Relaxed crystal structures

Cs2NaAlF6 (R-3m), relaxed in r2SCAN+rVV10:
{"group": "R-3m", "cell": {"a": 6.116, "c": 29.512}, "sites": [["Cs", "6c", 0, 0, 0.1279], ["Cs", "6c", 0, 0, 0.2808], ["Na", "6c", 0, 0, 0.402], ["Al", "3a", 0, 0, 0], ["Al", "3b", 0, 0, 0.5], ["F", "18h", 0.1378, 0.8622, 0.4633], ["F", "18h", 0.142, 0.858, 0.0352]]}

Na2LiAlF6 (I41/acd), relaxed in r2SCAN+rVV10:
{"group": "I4_1/acd", "origin": 2, "cell": {"a": 12.089, "c": 12.543}, "sites": [["Al", "16c", 0, 0, 0], ["Na", "8a", 0, 0.25, 0.375], ["Na", "8b", 0, 0.25, 0.125], ["Na", "16e", 0.1293, 0, 0.25], ["Li", "16e", 0.381, 0, 0.25], ["F", "32g", 0.9706, 0.0317, 0.1384], ["F", "32g", 0.0576, 0.1373, 0.9898], ["F", "32g", 0.1363, 0.9556, 0.0427]]}

K2LiAlF6 (R-3m), relaxed in r2SCAN+rVV10:
{"group": "R-3m", "cell": {"a": 5.548, "c": 27.253}, "sites": [["K", "6c", 0, 0, 0.1276], ["K", "6c", 0, 0, 0.2818], ["Li", "6c", 0, 0, 0.4034], ["Al", "3a", 0, 0, 0], ["Al", "3b", 0, 0, 0.5], ["F", "18h", 0.1503, 0.8497, 0.4604], ["F", "18h", 0.1549, 0.8451, 0.038]]}

KLi2AlF6 (Imm2), relaxed in r2SCAN+rVV10:
{"group": "Imm2", "cell": {"a": 7.062, "b": 5.62, "c": 6.214}, "sites": [["Al", "2a", 0, 0, 0], ["K", "2b", 0, 0.5, 0.6375], ["Li", "4c", 0.1915, 0, 0.5033], ["F", "2a", 0, 0, 0.2899], ["F", "2a", 0, 0, 0.7043], ["F", "8e", 0.1811, 0.2257, -0.0089]]}

Na2LiAlF6 (I4122), relaxed in r2SCAN+rVV10:
{"group": "I4_122", "cell": {"a": 12.291, "c": 12.109}, "sites": [["Al", "16g", 0.0077, 0.7491, 0.8678], ["Na", "4a", 0, 0, 0], ["Na", "4b", 0, 0, 0.5], ["Na", "8f", 0.8738, 0.25, 0.125], ["Na", "8f", 0.3816, 0.25, 0.125], ["Na", "8f", 0.1242, 0.25, 0.125], ["Li", "8f", 0.6285, 0.25, 0.125], ["Li", "8c", 0, 0, 0.2544], ["F", "16g", 0.9821, 0.8048, 0.004], ["F", "16g", 0.0357, 0.6991, 0.7302], ["F", "16g", 0.0466, 0.8874, 0.8313], ["F", "16g", 0.9643, 0.6132, 0.9066], ["F", "16g", 0.1447, 0.7246, 0.9143], ["F", "16g", 0.8692, 0.7683, 0.8213]]}

Na2LiAlF6 (P-1), relaxed in r2SCAN+rVV10:
{"group": "P-1", "cell": {"a": 6.147, "b": 6.085, "c": 6.043, "alpha": 92.8, "beta": 92.69, "gamma": 92.91}, "sites": [["Al", "1a", 0, 0, 0], ["Al", "1h", 0.5, 0.5, 0.5], ["Li", "2i", 0.2218, 0.4337, 0.9558], ["Na", "2i", 0.9329, 0.2564, 0.4429], ["Na", "2i", 0.4361, 0.9199, 0.2362], ["F", "2i", 0.2736, 0.103, 0.9539], ["F", "2i", 0.9374, 0.2867, 0.0652], ["F", "2i", 0.0815, 0.9687, 0.2834], ["F", "2i", 0.3767, 0.5339, 0.2247], ["F", "2i", 0.2357, 0.42, 0.6095], ["F", "2i", 0.5562, 0.2198, 0.4296]]}

Na2LiAlF6 (Pnma), relaxed in r2SCAN+rVV10:
{"group": "Pbnm", "cell": {"a": 4.887, "b": 10.042, "c": 9.214}, "sites": [["Al", "4c", 0.992, 0.9015, 0.25], ["Li", "4c", 0.4465, 0.7303, 0.25], ["Na", "8d", 1.0093, 0.6252, 0.4321], ["F", "4c", 0.8107, 0.7392, 0.25], ["F", "4c", 0.3127, 0.5553, 0.25], ["F", "8d", 0.2259, 0.8226, 0.1166], ["F", "8d", 0.7718, 0.9565, 0.1095]]}

NaLi2AlF6 (R-3), relaxed in r2SCAN+rVV10:
{"group": "R-3", "cell": {"a": 5.134, "c": 13.425}, "sites": [["Na", "3a", 0, 0, 0], ["Li", "6c", 0, 0, 0.2892], ["Al", "3b", 0, 0, 0.5], ["F", "18f", 0.0182, 0.2914, 0.4197]]}

Na2LiAlF6 (C2/c), relaxed in r2SCAN+rVV10:
{"group": "C2/c", "cell": {"a": 15.046, "b": 8.716, "c": 10.533, "beta": 87.92}, "sites": [["Al", "4b", 0, 0.5, 0.5], ["Al", "8f", 0.6685, 0.5064, 0.3211], ["Li", "4e", 0.5, 0.7717, 0.25], ["Li", "8f", 0.7878, 0.632, 0.5629], ["Na", "8f", 0.8639, 0.6052, 0.281], ["Na", "8f", 0.5195, 0.3507, 0.0896], ["Na", "8f", 0.6553, 0.7151, 0.0624], ["F", "8f", 0.9075, 0.6364, 0.5014], ["F", "8f", 0.952, 0.41, 0.3638], ["F", "8f", 0.9372, 0.369, 0.5968], ["F", "8f", 0.5985, 0.6496, 0.2554], ["F", "8f", 0.6055, 0.3585, 0.2471], ["F", "8f", 0.7437, 0.5163, 0.1801], ["F", "8f", 0.5956, 0.4918, 0.4625], ["F", "8f", 0.7342, 0.6584, 0.3973], ["F", "8f", 0.7406, 0.371, 0.3918]]}

Na2LiAlF6 (I41/acd), relaxed in PBE0:
{"group": "I4_1/acd", "origin": 2, "cell": {"a": 12.278, "c": 12.784}, "sites": [["Al", "16c", 0, 0, 0], ["Na", "8a", 0, 0.25, 0.375], ["Na", "8b", 0, 0.25, 0.125], ["Na", "16e", 0.1311, 0, 0.25], ["Li", "16e", 0.3837, 0, 0.25], ["F", "32g", 0.9762, 0.0226, 0.1387], ["F", "32g", 0.0525, 0.1373, 0.9925], ["F", "32g", 0.1371, 0.9572, 0.0329]]}

Na2LiAlF6 (Ibca), relaxed in r2SCAN+rVV10:
{"group": "Ibca", "cell": {"a": 9.534, "b": 9.465, "c": 10.097}, "sites": [["Al", "8b", 0.25, 0.25, 0.25], ["Li", "8c", 0.9656, 0, 0.25], ["Na", "8d", 0.25, 0.9652, 0], ["Na", "8e", 0, 0.25, 0.9591], ["F", "16f", 0.3676, 0.1859, 0.3762], ["F", "16f", 0.3801, 0.376, 0.1877], ["F", "16f", 0.1713, 0.3814, 0.3591]]}

Na2LiAlF6 (Pna21), relaxed in r2SCAN+rVV10:
{"group": "Pna2_1", "cell": {"a": 5.433, "b": 8.975, "c": 9.224}, "sites": [["Al", "4a", 0.6789, 0.0194, 0.804], ["Li", "4a", 0.2103, 0.1497, 0.9645], ["Na", "4a", 0.1516, 0.1644, 0.5763], ["Na", "4a", 0.8184, 0.1608, 0.2657], ["F", "4a", 0.5522, 0.8566, 0.9035], ["F", "4a", 0.9648, 0.0004, 0.9085], ["F", "4a", 0.3957, 0.0294, 0.7103], ["F", "4a", 0.8043, 0.8777, 0.6738], ["F", "4a", 0.8161, 0.1589, 0.6982], ["F", "4a", 0.5652, 0.1542, 0.9369]]}
